Relaxed surfaces of RbTiO3 (P-1)

Miller indices refer to the conventional cell with roughly a = 6.0 Å, b = 7.7 Å, c = 7.4 Å, alpha = 90.0°, beta = 99.3°, gamma = 71.4°. A slab's termination, or an adsorbate's site, needn't be the most stable one. Unless it was free, the lattice is the bulk crystal's, which may come from another functional.

A (001) slab (24 O, 8 Rb and 8 Ti atoms), relaxed in r2SCAN:
40
Lattice="5.8995 0 0 -2.5416 7.2788 0 0 0 28.262" pbc="T T F"
O 1.625 1.364 8.005
Rb 4.673 1.635 7.985
Rb 3.449 5.192 8.05
O -0.437 7.257 8
O 0.139 4.099 8.217
Ti 1.707 0.618 9.75
Ti 0.357 4.164 9.903
O 3.337 7.243 10.226
O 1.197 2.438 10.422
O 0.035 6.128 10.379
O 3.378 1.211 10.478
O 2.145 4.771 10.473
O -1.248 3.68 10.723
Ti 1.725 6.688 11.028
Ti 2.933 3.069 11.136
O 3.976 0.086 12.795
O 1.921 5.985 12.79
O 2.84 3.031 12.852
Rb -0.033 2.226 13
Rb -1.111 5.608 12.993
Rb 3.326 1.298 15.269
Rb 2.248 4.68 15.262
O -0.625 3.874 15.41
O 0.294 0.921 15.472
O -1.761 6.82 15.467
Ti -0.718 3.837 17.126
Ti 0.49 0.218 17.234
O 3.463 3.225 17.539
O 0.07 2.135 17.789
O 1.018 4.468 17.84
O -1.162 5.695 17.784
O 2.18 0.778 17.883
O 2.236 6.942 18.036
Ti 1.858 2.742 18.359
Ti 0.508 6.288 18.512
O 2.076 2.807 20.045
Rb 4.666 1.713 20.212
Rb 3.441 5.27 20.277
O 0.59 5.541 20.257
O 0.11 6.928 20.262

A (02-1) slab (48 O, 16 Rb and 16 Ti atoms), relaxed in r2SCAN with the first 34 atoms held:
80
Lattice="5.8995 0 0 -0.256 16.7491 0 0 0 27.8911" pbc="T T F"
O 3.754 7.558 11.708
Rb 3.324 10.588 12.049
Ti 0.293 12.758 12.13
Ti 0.415 4.412 12.164
Rb 3.328 2.365 12.278
O 2.087 5.231 12.348
O 0.435 10.868 12.341
O 1.959 13.605 12.348
Rb 0.846 8.097 12.419
O 3.483 16.343 12.356
Ti 3.759 6.05 12.533
Ti 3.625 14.453 12.567
Rb 0.594 16.623 12.648
O 0.42 2.904 12.988
O 5.501 5.743 13.393
O 5.3 14.114 13.412
O -0.053 11.531 13.552
O 2.828 9.049 14.339
O 3.375 6.466 14.479
O 3.173 14.837 14.498
O 2.611 0.927 14.903
Rb 2.182 3.957 15.244
Ti 5.05 6.127 15.324
Ti 4.915 14.53 15.358
O 5.192 4.237 15.536
O 0.816 6.975 15.543
Rb 1.929 12.483 15.472
O 0.688 15.349 15.543
Rb 5.603 1.466 15.613
O 2.34 9.712 15.55
Ti 2.361 16.168 15.727
Ti 2.482 7.822 15.761
Rb 5.35 9.992 15.842
O 4.92 13.022 16.183
O 5.594 5.687 7.983
O 0.163 11.558 8.027
O 0.25 3.081 8.088
Rb 5.063 0.429 8.607
Rb 4.724 9.089 8.624
O 5.042 14.293 8.609
O 2.119 0.93 8.832
O 3.421 3.654 8.906
O 3.359 11.854 8.868
Ti 1.729 2.826 9.037
Ti 1.62 11.21 9.069
Rb 2.108 14.742 9.104
O 5.048 6.305 9.195
Ti 5.017 12.713 9.227
Ti 5.113 4.395 9.265
Rb 2.143 6.529 9.365
O 1.637 9.545 9.582
O 1.551 1.274 10.155
O 0.878 3.99 10.29
O 0.853 12.408 10.269
O 3.972 15.689 11.139
O 4.545 13.067 11.233
O 4.592 4.716 11.261
O 4.083 15.864 16.63
O 4.13 7.513 16.658
O 4.703 4.891 16.752
O 1.923 8.173 17.622
O 1.898 16.59 17.601
O 1.48 2.557 17.736
O 1.138 11.035 18.309
Rb 0.632 14.051 18.526
Ti 3.562 16.185 18.626
Ti 3.658 7.867 18.665
O 3.627 14.275 18.696
Rb 0.667 5.838 18.787
Ti 1.155 9.37 18.822
Ti 1.302 1.005 18.854
O 5.51 0.177 18.985
O 5.316 8.726 19.023
O 0.913 2.901 19.059
Rb 3.868 3.402 19.284
O 3.633 6.287 19.283
Rb 3.95 11.492 19.267
O 2.781 0.75 19.803
O 2.613 9.022 19.864
O 3.081 14.894 19.908

A (121) slab (48 O, 16 Rb and 16 Ti atoms), relaxed in r2SCAN with the first 34 atoms held:
80
Lattice="10.1867 0 0 -3.5204 9.7077 0 0 0 27.9609" pbc="T T F"
O 0.465 4.819 11.77
Rb -1.789 6.895 12.051
Ti 1.635 0.914 12.204
Ti 4.964 5.744 12.166
Rb 5.005 2.168 12.318
O 0 0 12.384
O 7.068 0.27 12.357
O 3.333 4.854 12.384
O -0.401 9.438 12.412
Rb 1.661 7.54 12.451
Ti 1.702 3.964 12.603
Ti 5.031 8.793 12.565
Rb 8.456 2.813 12.718
O 6.201 4.889 12.999
O 4.36 7.223 13.412
O 0.967 2.351 13.456
O 2.833 0.496 13.627
O -0.245 6.387 14.334
O 1.621 4.531 14.504
O 4.894 9.367 14.548
O 6.573 1.994 14.962
Rb 4.319 4.07 15.243
Ti 0.886 2.919 15.358
Ti 4.223 7.797 15.396
O -0.531 7.153 15.549
Rb -2.594 9.05 15.51
O 9.441 2.029 15.576
Rb 7.769 4.715 15.643
O 5.707 6.613 15.604
O 2.588 6.883 15.576
Ti 7.81 1.138 15.795
Ti 0.953 5.968 15.757
Rb 0.857 9.695 15.91
O 2.123 2.064 16.191
O 1.06 2.212 7.926
O 5.987 5.185 8.059
O 2.927 0.296 8.163
Rb -1.349 4.814 8.603
O 4.382 7.596 8.711
Rb 2.147 9.462 8.656
O 6.908 2.464 8.797
O 7.371 7.578 8.889
O 3.895 2.851 8.969
Rb 9.166 0.588 9.135
O 0.802 3 9.137
Ti 5.507 3.787 9.054
Ti -1.284 8.635 9.145
Ti 2.335 1.843 9.248
Ti 5.712 6.737 9.316
Rb 2.266 5.493 9.458
O 0.024 7.636 9.712
O 6.951 3.107 10.131
O 1.637 0.284 10.294
O 5.043 5.097 10.339
O 3.823 9.216 11.138
O 2.291 2.46 11.311
O 5.715 7.327 11.264
O 0.297 4.422 16.65
O 3.539 9.263 16.696
O 5.431 7.375 16.823
O 7.732 1.786 17.621
O 0.95 6.599 17.667
O 5.823 3.776 17.83
O -0.957 8.954 18.249
Rb 0.322 1.39 18.503
Ti 7.063 0.146 18.645
Ti 0.253 5.039 18.712
O 1.786 3.883 18.824
Rb 3.609 6.294 18.826
Ti 0.351 7.956 18.816
Ti 7.267 3.095 18.907
O -1.307 4.032 18.992
O 1.883 9.012 19.072
O 5.866 4.419 19.164
Rb 7.107 7.129 19.305
O 4.872 8.994 19.25
Rb 3.937 2.068 19.358
O -0.339 6.587 19.798
O 6.787 1.698 19.902
O 1.528 4.67 20.035
